Relaxed structures from a DFT study of B on Ge's site next to interstitial H in SiGe (F-43m); an ordered alloy

They can include metastable forms, forms that only their symmetry keeps from distorting, and reference structures, such as a clean host or a free molecule. Many lattices were held, and may come from another functional. Learned potentials proposed many of the starting structures, and made any amorphous part.

A supercell with the defect (1 B, 107 Ge, 1 H and 108 Si atoms), relaxed in r2SCAN:
217
Lattice="-0.0001 0 -16.6403 16.6402 0 0.0001 0 -16.6402 0" pbc="T T T"
Ge 0 -0.001 -16.639
H 16.034 -11.675 -16.058
Si 1.277 -9.814 -15.445
Si 6.93 -15.251 -15.255
Si 1.397 -15.248 -15.271
Si 4.153 -12.478 -15.256
Si 9.704 -12.479 -15.255
Si 6.931 -9.706 -15.258
Si 12.486 -9.698 -15.272
Si 4.144 -6.949 -15.261
Si 9.709 -6.934 -15.256
Si 15.255 -6.939 -15.255
Si 1.387 -4.162 -15.258
Si 6.926 -4.167 -15.257
Si 12.482 -4.163 -15.255
Si 4.159 -1.384 -15.256
Si 9.7 -1.393 -15.252
Si 15.255 -1.39 -15.255
Si 12.463 -15.271 -15.24
Si 15.115 -12.621 -15.113
Ge 2.775 -16.636 -13.87
Ge 5.545 -13.863 -13.871
Ge 11.084 -13.87 -13.863
Ge 2.719 -11.075 -13.94
Ge 8.317 -11.091 -13.869
Ge 0.016 -8.376 -13.94
Ge 5.541 -8.323 -13.871
Ge 11.099 -8.32 -13.871
Ge 2.771 -5.554 -13.871
Ge 8.319 -5.55 -13.87
Ge 13.871 -5.549 -13.87
Ge 0.003 -2.777 -13.868
Ge 5.544 -2.776 -13.87
Ge 11.092 -2.778 -13.868
Ge 8.315 -0.002 -13.868
Ge 13.865 -0.01 -13.864
Ge 0.031 -13.901 -13.832
Ge 13.832 -11.067 -13.832
Si 4.161 -15.251 -12.483
Si 9.698 -15.257 -12.477
Si 15.241 -15.269 -12.464
Si 1.397 -12.462 -12.486
Si 6.93 -12.478 -12.483
Si 12.463 -12.494 -12.463
Si 4.124 -9.713 -12.518
Si 9.709 -9.707 -12.486
Si 15.27 -9.698 -12.486
Si 1.38 -6.97 -12.518
Si 6.93 -6.937 -12.485
Si 12.483 -6.932 -12.483
Si 4.156 -4.164 -12.485
Si 9.705 -4.164 -12.481
Si 15.255 -4.163 -12.482
Si 1.387 -1.385 -12.485
Si 6.929 -1.389 -12.481
Si 12.476 -1.394 -12.477
Ge 2.775 -13.864 -11.097
Ge 8.315 -13.866 -11.092
Ge 13.865 -13.87 -11.083
Ge 0 -11.095 -11.093
Ge 5.528 -11.09 -11.114
Ge 11.086 -11.092 -11.085
Ge 2.772 -8.323 -11.104
Ge 8.321 -8.321 -11.098
Ge 13.871 -8.32 -11.098
Ge 0.004 -5.567 -11.114
Ge 11.095 -5.551 -11.093
Ge 5.547 -5.548 -11.098
Ge 2.773 -2.774 -11.098
Ge 8.32 -2.775 -11.094
Ge 13.869 -2.779 -11.092
Ge 0.004 -0.008 -11.086
Ge 5.544 0 -11.093
Ge 11.092 -0.003 -11.091
Si 6.93 -15.253 -9.705
Si 12.476 -15.257 -9.699
Si 1.387 -15.249 -9.709
Si 4.159 -12.477 -9.71
Si 9.7 -12.482 -9.7
Si 15.255 -12.479 -9.704
Si 1.388 -9.705 -9.71
Si 6.927 -9.708 -9.719
Si 12.485 -9.707 -9.709
Si 4.158 -6.935 -9.714
Si 9.707 -6.936 -9.707
Si 15.256 -6.934 -9.71
Si 1.385 -4.168 -9.719
Si 6.933 -4.161 -9.708
Si 12.48 -4.163 -9.705
Si 4.157 -1.386 -9.707
Si 9.705 -1.388 -9.705
Si 15.252 -1.393 -9.701
Ge 2.773 -16.636 -8.319
Ge 0.003 -13.865 -8.317
Ge 5.544 -13.864 -8.318
Ge 11.093 -13.866 -8.315
Ge 2.774 -11.092 -8.321
Ge 8.316 -11.092 -8.315
Ge 13.87 -11.092 -8.317
Ge 0.003 -8.321 -8.321
Ge 5.549 -8.32 -8.325
Ge 11.099 -8.321 -8.32
Ge 2.774 -5.546 -8.325
Ge 8.323 -5.547 -8.322
Ge 13.87 -5.55 -8.319
Ge 0.003 -2.778 -8.315
Ge 5.548 -2.772 -8.322
Ge 11.096 -2.775 -8.318
Ge 8.32 0.001 -8.318
Ge 13.869 -0.002 -8.315
Si 9.705 -15.253 -6.93
Si 15.255 -15.251 -6.93
Si 4.156 -15.249 -6.93
Si 1.387 -12.476 -6.931
Si 6.926 -12.477 -6.926
Si 12.482 -12.479 -6.93
Si 4.163 -9.704 -6.938
Si 9.719 -9.709 -6.927
Si 15.258 -9.706 -6.931
Si 1.389 -6.931 -6.937
Si 6.936 -6.934 -6.936
Si 12.484 -6.937 -6.93
Si 4.16 -4.157 -6.936
Si 9.708 -4.161 -6.933
Si 15.256 -4.166 -6.927
Si 1.385 -1.375 -6.926
Si 6.933 -1.385 -6.933
Si 12.481 -1.389 -6.93
Ge 2.78 -8.315 -5.554
Ge 0.004 -16.62 -5.527
Ge 5.547 -16.636 -5.546
Ge 2.772 -13.863 -5.54
Ge 8.319 -13.864 -5.543
Ge 13.871 -13.863 -5.545
Ge 0.004 -11.09 -5.541
Ge 5.539 -11.091 -5.538
Ge 11.115 -11.091 -5.527
Ge 8.326 -8.32 -5.548
Ge 13.872 -8.323 -5.54
Ge 0.004 -5.555 -5.538
Ge 5.55 -5.544 -5.549
Ge 11.098 -5.548 -5.546
Ge 2.775 -2.769 -5.547
Ge 8.323 -2.772 -5.546
Ge 13.87 -2.775 -5.544
Ge 11.095 0 -5.543
Si 12.483 -15.25 -4.161
Si 6.93 -15.249 -4.157
Si 9.71 -12.477 -4.159
Si 15.255 -12.478 -4.154
Si 1.399 -9.695 -4.166
Si 6.937 -9.704 -4.163
Si 4.165 -6.929 -4.165
Si 9.714 -6.935 -4.158
Si 1.389 -4.156 -4.163
Si 6.936 -4.157 -4.16
Si 12.485 -4.163 -4.157
Si 4.158 -1.379 -4.158
Si 9.707 -1.386 -4.157
Si 15.256 -1.384 -4.159
Si 1.38 -15.216 -4.124
Si 4.144 -12.472 -4.144
Si 12.517 -9.714 -4.124
Si 15.261 -6.948 -4.145
Ge 2.772 -16.63 -2.771
Ge 8.321 -16.636 -2.772
Ge 13.872 -16.636 -2.773
Ge 5.541 -13.863 -2.771
Ge 11.099 -13.863 -2.773
Ge 2.757 -11.082 -2.756
Ge 8.322 -11.092 -2.773
Ge 0.014 -8.337 -2.757
Ge 5.555 -8.314 -2.779
Ge 11.105 -8.323 -2.77
Ge 13.872 -5.553 -2.77
Ge 2.78 -5.539 -2.778
Ge 8.326 -5.546 -2.773
Ge 0.003 -2.772 -2.772
Ge 5.549 -2.769 -2.773
Ge 11.099 -2.774 -2.772
Ge 0.016 -13.794 -2.718
Ge 13.942 -11.077 -2.718
Si 4.124 -15.216 -1.381
Si 9.709 -15.248 -1.387
Si 15.27 -15.247 -1.395
Si 6.931 -12.476 -1.387
Si 12.486 -12.462 -1.396
Si 4.166 -9.695 -1.399
Si 9.709 -9.705 -1.389
Si 12.518 -6.969 -1.379
Si 1.399 -6.928 -1.398
Si 6.937 -6.93 -1.389
Si 4.163 -4.156 -1.389
Si 9.719 -4.167 -1.385
Si 15.258 -4.162 -1.387
Si 1.388 -1.384 -1.388
Si 6.927 -1.375 -1.385
Si 12.485 -1.385 -1.387
Si 1.277 -12.289 -1.28
Si 15.445 -9.815 -1.279
B 0.189 -10.905 -0.189
Ge 5.528 -16.619 -0.003
Ge 8.317 -13.865 -0.002
Ge 13.832 -13.902 -0.026
Ge 2.719 -13.793 -0.018
Ge 5.542 -11.09 -0.003
Ge 11.093 -11.094 0.001
Ge 13.942 -8.375 -0.016
Ge 2.757 -8.338 -0.011
Ge 8.322 -8.32 -0.001
Ge 0.004 -5.552 -0.003
Ge 5.539 -5.556 -0.002
Ge 11.115 -5.566 -0.002
Ge 2.774 -2.772 -0.001
Ge 8.317 -2.778 -0.001
Ge 13.87 -2.777 -0.001
Ge 11.086 -0.008 -0.001

A supercell with the defect (1 B, 107 Ge and 108 Si atoms, charge -1), relaxed in r2SCAN:
216
Lattice="-0.0001 0 -16.6403 16.6402 0 0.0001 0 -16.6402 0" pbc="T T T"
Si 12.476 -15.254 -15.251
Si 9.706 -12.484 -15.25
Si 15.253 -12.482 -15.254
Si 1.387 -9.708 -15.253
Si 12.477 -9.706 -15.254
Si 4.162 -6.933 -15.254
Si 15.252 -6.932 -15.253
Si 1.386 -4.157 -15.254
Si 6.934 -4.156 -15.251
Si 4.164 -1.386 -15.25
Si 1.396 -15.257 -15.244
Si 6.936 -15.257 -15.248
Si 4.165 -12.485 -15.248
Si 6.937 -9.716 -15.244
Si 9.703 -6.923 -15.245
Si 12.475 -4.155 -15.25
Si 9.703 -1.383 -15.248
Si 15.243 -1.383 -15.245
Ge 0.001 -13.87 -13.864
Ge 5.551 -13.872 -13.856
Ge 11.089 -13.871 -13.861
Ge 2.776 -11.096 -13.864
Ge 13.866 -11.095 -13.866
Ge 0 -8.32 -13.865
Ge 5.55 -8.321 -13.864
Ge 11.09 -8.319 -13.864
Ge 2.775 -5.546 -13.865
Ge 13.865 -5.545 -13.865
Ge -0.001 -2.77 -13.864
Ge 5.551 -2.77 -13.861
Ge 11.089 -2.769 -13.857
Ge 8.32 0 -13.853
Ge 8.319 -11.115 -13.845
Ge 8.322 -5.526 -13.846
Ge 2.795 0.001 -13.845
Ge 13.846 -0.002 -13.846
Si 9.707 -15.253 -12.462
Si 15.249 -15.254 -12.477
Si 1.392 -12.485 -12.475
Si 12.478 -12.481 -12.48
Si 4.165 -9.712 -12.475
Si 9.706 -9.71 -12.476
Si 15.253 -9.707 -12.478
Si 1.386 -6.933 -12.478
Si 6.934 -6.93 -12.476
Si 12.475 -6.928 -12.476
Si 4.161 -4.159 -12.479
Si 15.248 -4.155 -12.476
Si 1.39 -1.386 -12.476
Si 6.932 -1.387 -12.462
Si 4.199 -15.264 -12.441
Si 6.944 -12.519 -12.441
Si 9.697 -4.121 -12.442
Si 12.441 -1.377 -12.442
Ge 2.784 -13.872 -11.089
Ge 13.861 -13.871 -11.089
Ge 0.001 -11.097 -11.09
Ge 5.551 -11.105 -11.089
Ge 11.089 -11.1 -11.089
Ge 2.776 -8.321 -11.09
Ge 8.32 -8.32 -11.089
Ge 13.864 -8.32 -11.09
Ge -0.001 -5.544 -11.09
Ge 5.551 -5.541 -11.089
Ge 11.089 -5.537 -11.09
Ge 2.779 -2.77 -11.089
Ge 13.857 -2.77 -11.09
Ge 0 0 -11.089
Ge 5.613 -16.627 -11.027
Ge 8.307 -13.933 -11.027
Ge 8.334 -2.709 -11.028
Ge 11.029 -0.015 -11.028
Si 1.392 -15.257 -9.704
Si 12.461 -15.252 -9.708
Si 4.199 -12.519 -9.696
Si 9.707 -12.498 -9.708
Si 15.249 -12.484 -9.706
Si 1.396 -9.716 -9.703
Si 6.936 -9.712 -9.704
Si 12.476 -9.71 -9.706
Si 4.164 -6.929 -9.706
Si 9.703 -6.927 -9.704
Si 15.243 -6.924 -9.704
Si 1.39 -4.156 -9.706
Si 6.932 -4.141 -9.708
Si 12.441 -4.121 -9.699
Si 4.178 -1.387 -9.708
Si 15.247 -1.383 -9.704
Si 7.117 -15.437 -9.523
Si 9.524 -1.204 -9.527
Ge 0 -13.871 -8.32
Ge 5.613 -13.934 -8.333
Ge 11.029 -13.932 -8.306
Ge 2.795 -11.115 -8.322
Ge 8.32 -11.107 -8.32
Ge 13.846 -11.115 -8.318
Ge 0 -8.32 -8.32
Ge 5.551 -8.32 -8.32
Ge 11.089 -8.32 -8.32
Ge 2.794 -5.526 -8.318
Ge 8.32 -5.533 -8.32
Ge 13.846 -5.526 -8.323
Ge 0 -2.769 -8.32
Ge 5.612 -2.709 -8.306
Ge 11.028 -2.708 -8.337
Ge 2.787 0 -8.32
B 8.323 -0.003 -8.317
Ge 13.853 0 -8.32
Si 9.524 -15.433 -7.116
Si 7.113 -1.204 -7.116
Si 4.178 -15.252 -6.933
Si 15.247 -15.256 -6.937
Si 1.39 -12.484 -6.935
Si 6.932 -12.498 -6.933
Si 12.441 -12.519 -6.943
Si 4.164 -9.71 -6.934
Si 9.703 -9.712 -6.937
Si 15.243 -9.716 -6.937
Si 1.396 -6.923 -6.937
Si 6.936 -6.927 -6.937
Si 12.475 -6.929 -6.935
Si 15.249 -4.155 -6.935
Si 4.198 -4.121 -6.943
Si 9.706 -4.14 -6.934
Si 1.392 -1.383 -6.937
Si 12.46 -1.386 -6.934
Ge 11.028 -16.623 -5.612
Ge 2.779 -13.871 -5.55
Ge 8.334 -13.932 -5.612
Ge 13.857 -13.871 -5.551
Ge -0.001 -11.097 -5.55
Ge 5.551 -11.1 -5.551
Ge 11.089 -11.104 -5.551
Ge 8.32 -8.32 -5.551
Ge 5.551 -5.537 -5.551
Ge 11.088 -5.54 -5.552
Ge 2.783 -2.769 -5.551
Ge 13.86 -2.768 -5.552
Ge 8.303 -2.708 -5.612
Ge 0 0 -5.551
Ge 5.612 -0.015 -5.612
Ge 2.776 -8.319 -5.55
Ge 13.864 -8.32 -5.55
Ge 0 -5.544 -5.55
Si 1.39 -15.254 -4.164
Si 6.932 -15.252 -4.179
Si 12.441 -15.262 -4.199
Si 4.161 -12.481 -4.162
Si 9.697 -12.519 -4.199
Si 15.248 -12.484 -4.165
Si 1.386 -9.706 -4.163
Si 6.934 -9.71 -4.164
Si 12.475 -9.711 -4.165
Si 4.164 -6.928 -4.165
Si 9.705 -6.929 -4.165
Si 15.252 -6.933 -4.163
Si 1.39 -4.155 -4.165
Si 12.478 -4.158 -4.162
Si 6.941 -4.121 -4.199
Si 4.198 -1.377 -4.199
Si 9.706 -1.386 -4.181
Si 15.249 -1.385 -4.165
Ge 13.845 -16.638 -2.795
Ge -0.001 -13.87 -2.776
Ge 5.551 -13.871 -2.779
Ge 11.089 -13.871 -2.783
Ge 2.775 -11.095 -2.774
Ge 8.322 -11.115 -2.794
Ge 13.865 -11.096 -2.775
Ge 0 -8.32 -2.775
Ge 5.55 -8.32 -2.776
Ge 11.09 -8.32 -2.776
Ge 2.775 -5.545 -2.775
Ge 8.317 -5.525 -2.795
Ge 13.865 -5.545 -2.775
Ge 0 -2.77 -2.776
Ge 5.551 -2.769 -2.783
Ge 11.088 -2.768 -2.78
Ge 2.795 -0.002 -2.794
Ge 8.32 0 -2.787
Si 4.164 -15.254 -1.391
Si 9.703 -15.256 -1.393
Si 15.243 -15.257 -1.397
Si 1.386 -12.482 -1.387
Si 6.934 -12.484 -1.391
Si 12.475 -12.484 -1.392
Si 4.162 -9.707 -1.387
Si 9.703 -9.716 -1.397
Si 15.252 -9.707 -1.388
Si 1.387 -6.932 -1.388
Si 6.936 -6.923 -1.397
Si 12.477 -6.933 -1.387
Si 4.164 -4.155 -1.392
Si 9.705 -4.155 -1.391
Si 15.252 -4.157 -1.387
Si 1.396 -1.383 -1.397
Si 6.936 -1.383 -1.393
Si 12.475 -1.385 -1.391
Ge 2.776 -13.87 0.001
Ge 8.32 -13.871 0
Ge 13.864 -13.87 -0.001
Ge 0 -11.095 0
Ge 5.55 -11.097 0.001
Ge 11.09 -11.097 -0.001
Ge 2.775 -8.32 0
Ge 8.32 -8.32 0
Ge 13.865 -8.32 0
Ge 0 -5.545 0
Ge 5.55 -5.544 -0.001
Ge 11.09 -5.544 0
Ge 2.776 -2.77 -0.001
Ge 8.32 -2.769 0
Ge 13.864 -2.77 0
Ge 0 0 0
Ge 5.551 0 0
Ge 11.089 0 0
